Relaxed structures: amorphous Sb60Se30Te10

A learned potential made each cell by melting and quenching, and DFT then relaxed it at 0 K.

A cell of the glass, with its volume free (Sb60Se30Te10), relaxed in r2SCAN+rVV10:
100
Lattice="14.6062 0 0 0 14.6062 0 0 0 14.6062" pbc="T T T"
Sb 1.014 8.584 0.404
Sb 5.041 8.843 0.385
Sb 10.579 1.366 0.686
Sb 5.234 13.065 0.78
Se 5.826 2.422 0.969
Se 2.284 4.294 0.953
Se 11.639 12.326 1.117
Sb 4.781 4.881 1.584
Te 8.111 5.481 1.699
Se 13.843 7.169 1.785
Se 10.172 8.872 1.754
Sb 1.547 11.121 1.797
Se 8.639 14.591 1.839
Sb 12.55 10.004 1.99
Sb 10.817 6.371 2.096
Se 3.377 7.717 2.16
Se 2.224 1.151 2.333
Te 6.143 10.87 2.322
Sb 4.741 0.709 2.602
Se 13.445 1.072 2.906
Sb 10.783 13.526 3.265
Sb 14.509 5.235 3.445
Sb 0.403 13.793 3.661
Se 10.964 3.274 3.79
Sb 3.304 9.954 3.776
Se 4.699 4.156 4.08
Sb 7.296 7.582 4.081
Se 9.44 11.528 4.325
Sb 8.405 3.541 4.44
Se 0.898 9.221 4.776
Te 11.714 8.537 5.091
Sb 1.701 6.811 5.167
Sb 6.223 13.83 5.161
Te 13.075 12.279 5.259
Sb 12.374 1.721 5.463
Sb 12.512 5.868 5.483
Sb 5.038 6.4 5.505
Te 3.631 12.676 5.563
Se 9.619 0.409 5.709
Se 0.242 3.053 5.684
Sb 7.023 10.023 5.67
Sb 1.858 0.446 5.857
Sb 8.912 6.008 5.882
Sb 5.421 1.724 6.42
Sb 9.887 12.526 6.716
Sb 8.224 2.24 7.143
Te 4.732 9.23 7.172
Se 8.944 9.572 7.443
Se 7.294 12.881 7.41
Sb 0.01 6.688 7.494
Sb 14.322 13.955 7.51
Sb 6.716 5.125 7.571
Sb 12.909 9.077 7.623
Se 3.009 4.448 7.741
Te 11.679 3.358 7.896
Sb 0.489 3.824 8.2
Sb 1.196 11.613 8.306
Se 4.493 0.554 8.563
Sb 11.003 7.319 8.907
Sb 2.22 8.171 9.141
Sb 5.407 11.309 9.111
Sb 10.99 0.934 9.216
Sb 6.183 7.192 9.495
Sb 6.688 0.439 9.922
Te 0.998 0.864 9.876
Sb 8.012 10.116 9.875
Se 9.215 4.83 10.1
Sb 3.638 5.76 10.062
Sb 13.631 11.035 10.133
Se 9.368 12.418 10.252
Sb 2.577 13.052 10.432
Te 3.729 9.916 11.006
Sb 13.088 0.381 11.214
Se 6.163 2.668 11.229
Sb 12.734 6.721 11.162
Sb 0.266 8.646 11.22
Sb 10.789 8.85 11.332
Sb 9.958 2.627 11.383
Sb 12.822 3.244 11.489
Se 5.872 13.208 11.601
Se 1.831 3.663 11.731
Sb 7.338 5.652 11.727
Sb 0.808 11.907 12.45
Sb 10.826 11.955 12.39
Se 10.373 0.067 12.933
Sb 4.23 2.973 12.936
Se 4.077 6.702 12.949
Se 7.183 9.892 12.864
Sb 8.792 7.761 13.12
Se 3.436 0.477 13.187
Sb 1.711 5.738 13.399
Sb 7.462 13.967 13.718
Sb 10.973 5.475 13.956
Se 13.312 9.63 14.109
Sb 3.342 11.205 14.153
Se 14.528 13.724 14.154
Sb 8.81 3.528 14.253
Te 13.172 3.739 14.276
Sb 1.299 1.316 14.388
Sb 8.748 11.435 14.385

A cell of the glass, with its volume free (Sb60Se30Te10), relaxed in r2SCAN+rVV10:
100
Lattice="14.6212 0 0 0 14.6212 0 0 0 14.6212" pbc="T T T"
Sb 10.277 0.042 0.248
Se 14.325 11.85 0.161
Sb 4.341 2.416 0.267
Sb 9.436 10.301 0.444
Te 7.386 14.057 0.556
Sb 12.236 4.017 0.712
Sb 14.291 1.988 0.8
Se 9.899 6.548 0.764
Sb 14.567 9.344 0.82
Sb 8.284 3.387 0.894
Se 4.957 6.286 1.009
Sb 2.506 0.336 1.251
Te 4.405 12.825 1.817
Se 7.27 10.256 1.921
Sb 11.039 12.33 1.877
Sb 6.39 1.688 2.188
Sb 10.603 2.193 2.247
Te 2.737 4.125 2.474
Sb 8.133 5.664 2.624
Se 13.369 0.388 2.673
Se 12.897 9.441 2.727
Sb 13.905 5.173 2.818
Sb 3.047 9.651 3.094
Sb 5.318 7.758 3.165
Sb 11.735 7.019 3.446
Se 9.25 13.197 3.551
Sb 2.703 1.685 3.817
Se 1.501 7.712 3.957
Se 9.928 4.892 4.337
Sb 7.894 11.095 4.302
Te 6.013 3.867 4.541
Se 9.972 9.502 4.497
Se 1.152 12.912 4.742
Sb 14.575 1.316 4.79
Se 13.309 3.626 4.841
Sb 3.426 6.134 4.766
Sb 8.312 2.125 5.106
Sb 3.672 13.354 5.319
Te 4.254 10.592 5.51
Sb 12.446 11.76 5.627
Se 14.135 9.682 5.653
Se 6.962 14.489 5.867
Te 11.049 0.785 6.032
Se 6.635 8.214 6.132
Sb 12.681 7.394 6.212
Sb 7.38 5.746 6.555
Sb 0.641 5.443 6.713
Sb 10.09 8.598 6.939
Te 2.96 3.597 7.03
Sb 9.097 13.382 7.037
Sb 14.577 13.077 7.103
Sb 3.996 7.679 7.458
Se 8.175 2.998 7.578
Se 11.343 4.833 7.594
Se 6.705 11.727 7.87
Sb 0.685 10.359 7.978
Sb 11.188 11.046 8.109
Sb 3.048 14.313 8.071
Sb 5.67 0.934 8.438
Sb 10.555 2.354 8.396
Sb 5.035 5.153 8.368
Se 1.603 7.093 8.523
Te 14.102 1.969 8.562
Sb 13.542 4.694 8.944
Sb 7.206 9.257 9.047
Se 13.168 9.862 9.388
Se 9.191 14.503 9.384
Te 8.058 6.413 9.61
Sb 2.207 2.304 9.753
Sb 3.624 12.175 9.935
Sb 6.376 13.154 10.016
Sb 12.028 13.818 10.195
Sb 4.575 9.046 10.417
Se 4.935 2.337 10.673
Se 0.157 13.31 10.732
Sb 1.943 5.125 10.903
Se 8.824 10.221 10.881
Sb 8.85 3.763 11.051
Sb 10.034 7.49 11.448
Sb 4.574 6.294 11.615
Sb 12.11 1.706 11.745
Se 10.975 5.011 11.78
Se 1.491 9.21 11.889
Sb 14.511 7.192 11.952
Sb 1.125 0.647 12.14
Se 11.302 12.336 12.201
Sb 13.697 11.087 12.298
Se 9.61 1.488 12.403
Sb 3.523 13.686 12.404
Sb 5.816 0.777 12.77
Sb 7.94 11.738 12.928
Sb 6.903 4.631 13.111
Se 1.515 3.811 13.174
Sb 5.668 9.958 13.213
Sb 8.087 7.249 13.626
Te 12.446 8.585 13.579
Se 13.022 0.283 13.825
Sb 3.384 7.634 13.96
Sb 3.381 11.423 14.167
Sb 0.976 6.032 14.428

A cell of the glass, with its volume free (Sb60Se30Te10), relaxed in r2SCAN+rVV10:
100
Lattice="14.6734 0 0 0 14.6734 0 0 0 14.6734" pbc="T T T"
Se 8.376 1.179 0.07
Se 6.541 4.861 0.32
Sb 3.902 8.551 0.251
Sb 13.551 1.624 0.733
Sb 3.673 4.316 0.831
Sb 6.117 0.152 1.066
Se 12.484 13.691 1.066
Sb 11.031 10.687 1.152
Sb 13.137 7.696 1.333
Sb 10.248 7.887 1.296
Te 0.717 3.93 1.491
Se 14.62 10.924 1.696
Se 10.208 4.484 1.785
Se 2.194 7.274 1.813
Te 1.815 14.66 1.824
Se 3.853 10.631 2.092
Sb 7.83 3.426 2.254
Se 7.243 13.159 2.723
Sb 10.637 0.005 2.869
Te 5.019 1.987 3.038
Se 6.113 6.945 2.961
Sb 14.356 13.144 3.089
Sb 12.291 2.401 3.258
Sb 1.746 9.78 3.455
Sb 1.732 2.248 3.63
Sb 3.538 6.423 3.977
Te 9.084 10.438 4.024
Sb 13.501 7.681 4.211
Sb 3.853 12.983 4.168
Sb 10.864 6.453 4.428
Sb 6.038 9.49 4.494
Sb 7.332 5.232 4.601
Se 8.928 1.633 4.728
Te 0.613 5.654 5.022
Te 14.181 1.267 5.098
Se 12.575 11.192 5.112
Se 1.625 11.955 5.055
Sb 7.115 14.198 5.162
Se 3.6 8.582 5.426
Sb 11.513 13.594 5.475
Sb 4.959 3.754 5.621
Te 3.358 0.461 5.987
Se 5.382 11.771 5.981
Sb 10.098 8.739 6.107
Se 11.652 4.871 6.3
Sb 9.045 12.353 6.269
Sb 7.394 7.871 6.577
Sb 10.369 2.005 6.965
Sb 6.045 1.752 7.519
Se 3.952 5.371 7.574
Sb 13.537 11.413 7.6
Sb 9.252 4.569 7.657
Sb 1.46 7.036 7.745
Te 13.567 8.528 7.947
Sb 1.67 3.001 7.974
Sb 2.651 13.715 8.345
Se 9.186 0.062 8.439
Sb 14.251 4.889 8.533
Sb 7.312 10.01 8.606
Sb 0.201 0.569 8.71
Se 4.888 9.117 8.868
Se 11.318 11.397 8.923
Sb 5.883 6.356 9.063
Sb 11.628 14.132 9.349
Se 12.202 2.33 9.399
Se 10.311 7.728 9.439
Sb 6.035 12.839 9.36
Te 7.047 3.532 9.493
Sb 4.523 0.714 9.813
Sb 10.809 5.224 10.035
Se 2.168 7.951 10.301
Se 0.442 11.373 10.491
Sb 4.015 11.043 10.64
Sb 2.52 2.984 10.727
Sb 14.479 8.796 10.757
Sb 8.638 8.907 11.075
Sb 0.208 4.822 11.367
Sb 4.465 5.065 11.45
Sb 0.733 0.575 11.581
Sb 7.532 13.054 11.725
Sb 13.181 2.442 11.806
Se 7.185 6.832 11.844
Sb 8.57 1.023 12.065
Sb 10.129 11.582 12.096
Sb 11.171 14.378 12.237
Sb 9.05 5.027 12.373
Se 5.682 9.987 12.367
Sb 14.14 12.614 12.584
Se 3.623 13.233 12.637
Sb 6.165 3.207 12.956
Sb 10.799 7.351 13.187
Te 12.442 10.093 13.37
Se 3.059 6.023 13.455
Se 1.978 9.572 13.453
Sb 5.709 12.22 13.8
Se 3.871 2.242 13.971
Sb 13.038 5.565 13.996
Sb 11.265 3.28 14.296
Sb 1.731 11.986 14.438
Se 8.994 11.624 14.46

A cell of the glass, with its volume free (Sb60Se30Te10), relaxed in r2SCAN+rVV10:
100
Lattice="14.7148 0 0 0 14.7148 0 0 0 14.7148" pbc="T T T"
Se 12.957 2.577 0.109
Sb 9.839 4.49 0.056
Se 7.98 6.308 0.13
Sb 2.876 10.508 0.13
Se 5.299 3.487 0.277
Te 2.926 7.667 0.417
Se 11.637 7.837 1.065
Sb 0.139 7.9 1.153
Sb 8.56 8.631 1.201
Te 4.436 14.158 1.151
Sb 0.159 10.831 1.376
Te 7.706 12.161 1.649
Sb 14.006 4.395 1.677
Se 5.949 8.83 1.749
Sb 2.664 1.474 2.171
Sb 13.048 0.382 2.273
Sb 6.388 2.161 2.294
Sb 11.368 5.552 2.282
Sb 3.682 5.307 2.536
Se 10.558 1.19 2.687
Se 8.074 4.102 2.94
Te 11.512 11.905 2.858
Sb 3.415 10.274 3.421
Sb 5.897 6.927 3.556
Sb 9.225 13.701 3.632
Sb 14.393 2.404 3.833
Sb 4.622 13.005 3.771
Sb 1.927 14.039 3.916
Te 8.85 8.176 4.028
Sb 4.272 2.947 4.109
Sb 2.001 6.78 4.383
Se 13.011 8.31 4.353
Se 1.079 10.996 4.485
Sb 13.194 13.374 4.705
Sb 10.992 9.851 4.845
Se 7.275 0.909 4.957
Sb 11.935 2.762 5.323
Sb 8.552 3.221 5.38
Sb 4.174 8.372 5.465
Sb 11.053 0.111 6.03
Sb 14.657 9.311 6.21
Sb 6.452 10.846 6.223
Te 1.908 4.726 6.315
Se 6.65 4.941 6.306
Se 8.641 12.106 6.409
Sb 2.672 0.34 6.462
Sb 13.902 5.513 6.534
Se 10.562 5.628 6.635
Sb 8.366 7.024 7.12
Sb 12.645 11.225 7.298
Se 0.332 14.278 7.342
Sb 4.592 12.985 7.491
Sb 6.987 0.048 7.623
Se 13.138 3.264 7.664
Se 5.145 1.929 7.94
Sb 10.664 9.184 8.06
Se 6.677 9.35 8.401
Te 1.836 10.983 8.352
Se 12.045 14.67 8.435
Se 8.941 2.418 8.522
Sb 14.658 7.068 8.837
Sb 6.789 3.843 8.978
Sb 10.722 4.896 9.162
Sb 2.165 3.338 9.393
Se 3.869 5.294 9.573
Sb 8.767 10.778 9.562
Se 8.511 6.34 9.661
Sb 14.108 11.077 9.796
Sb 12.039 7.487 9.896
Sb 0.618 13.782 9.88
Sb 3.893 0.051 9.987
Sb 9.98 14.446 10
Sb 3.158 9.076 10.152
Sb 14.49 4.62 10.522
Sb 5.208 11.096 10.456
Te 6.655 14.45 10.655
Sb 13.856 1.435 11.001
Se 11.009 12.143 11.034
Se 5.423 7.478 11.366
Se 3.106 2.292 11.626
Se 6.949 3.879 11.871
Sb 11.135 1.467 12.03
Sb 4.439 5.1 12.143
Sb 8.675 9.268 12.053
Te 3.621 12.817 12.143
Sb 1.655 10.54 12.193
Se 11.303 5.289 12.731
Te 1.168 5.517 12.804
Sb 5.929 9.564 12.828
Sb 13.524 13.158 12.873
Sb 11.675 7.827 13.001
Sb 14.593 8.064 13.001
Sb 5.958 1.8 13.087
Sb 9.775 11.65 13.37
Sb 0.502 1.84 13.579
Sb 7.297 13.154 13.682
Se 11.466 14.416 13.925
Se 8.21 0.854 14.095
Se 13.128 10.845 14.083
Se 0.723 14.061 14.42

A cell of the glass, with its volume free (Sb60Se30Te10), relaxed in r2SCAN+rVV10:
100
Lattice="14.612 0 0 0 14.612 0 0 0 14.612" pbc="T T T"
Se 5.2 2.493 0.435
Sb 13.574 8.301 0.373
Sb 11.403 2.034 0.566
Sb 11.955 13.772 0.725
Te 12.857 5.606 0.801
Sb 7.022 10.111 0.822
Se 5.55 6.441 0.955
Sb 3.226 4.439 1.214
Sb 0.944 2.459 1.397
Se 9.399 10.563 1.937
Sb 6.305 12.778 1.878
Se 1.87 6.71 2.051
Sb 3.955 8.19 2.107
Sb 14.582 13.154 2.068
Sb 9.091 13.309 2.548
Te 8.403 1.74 2.658
Sb 3.012 13.446 2.722
Se 13.661 10.851 2.797
Se 9.318 6.689 2.98
Sb 11.256 8.353 2.976
Sb 5.5 1.181 3.163
Sb 6.643 5.023 3.225
Sb 14.187 4.617 3.615
Sb 1.904 1.285 3.851
Sb 11.692 3.158 3.962
Sb 4.211 3.608 4.172
Se 13.967 14.563 4.271
Sb 11.886 11.879 4.501
Se 5.862 7.142 4.558
Se 2.618 9.668 4.649
Sb 6.462 10.436 4.613
Te 13.184 7.048 4.742
Sb 3.916 11.795 5.043
Sb 7.805 12.91 5.123
Sb 10.378 5.409 5.265
Se 10.981 9.582 5.293
Se 8.052 3.927 5.358
Se 5.815 0.512 5.82
Se 10.353 0.38 5.927
Sb 14.275 12.445 6.07
Se 0.437 3.773 6.178
Sb 12.844 2.177 6.474
Sb 0.545 9.417 6.521
Sb 4.666 6.161 6.628
Se 1.632 7.046 6.659
Se 8.451 7.699 6.718
Sb 4.65 2.613 6.954
Sb 9.928 12.621 7.096
Te 2.078 0.029 7.38
Sb 6.937 9.688 7.434
Sb 6.803 4.431 7.63
Sb 14.148 5.957 7.807
Sb 9.024 1.635 7.881
Te 11.249 4.027 7.897
Sb 3.717 12.454 7.996
Se 4.857 8.317 8.108
Se 1.854 10.703 8.474
Sb 12.781 13.068 8.454
Sb 10.284 7.534 8.565
Se 13.697 8.587 8.682
Sb 7.664 13.696 8.695
Sb 2.069 3.432 9.352
Te 9.837 10.077 9.676
Se 10.735 1.154 9.807
Sb 0.546 14.14 9.821
Te 5.199 0.96 9.947
Te 14.213 2.151 9.854
Se 1.076 5.722 10.09
Se 8.692 6.056 10.171
Sb 12.663 10.64 10.2
Se 5.005 4.899 10.318
Sb 7.438 2.466 10.654
Te 5.218 10.56 11.078
Sb 3.306 12.724 11.174
Sb 8.863 14.605 11.206
Se 12.013 6.155 11.412
Sb 1.109 10.807 11.403
Sb 7.577 7.892 11.612
Se 11.403 12.674 11.702
Sb 3.638 3.038 11.77
Sb 10.457 4.111 11.819
Sb 3.188 8.748 12.242
Sb 14.226 5.217 12.612
Sb 5.381 6.217 12.591
Se 0.259 7.783 12.745
Se 12.376 2.428 12.815
Sb 7.507 11.601 12.904
Sb 13.585 13.762 12.85
Sb 11.421 8.867 13.063
Se 2.559 5.013 13.306
Sb 7.041 3.619 13.474
Te 1.734 0.88 13.698
Se 0.121 11.574 13.776
Sb 6.072 14.034 13.901
Sb 10.357 11.55 13.967
Sb 8.985 7.714 14.117
Sb 3.293 13.088 14.152
Sb 8.701 1.206 14.495
Sb 9.503 4.892 14.496
Se 3.598 9.835 14.558
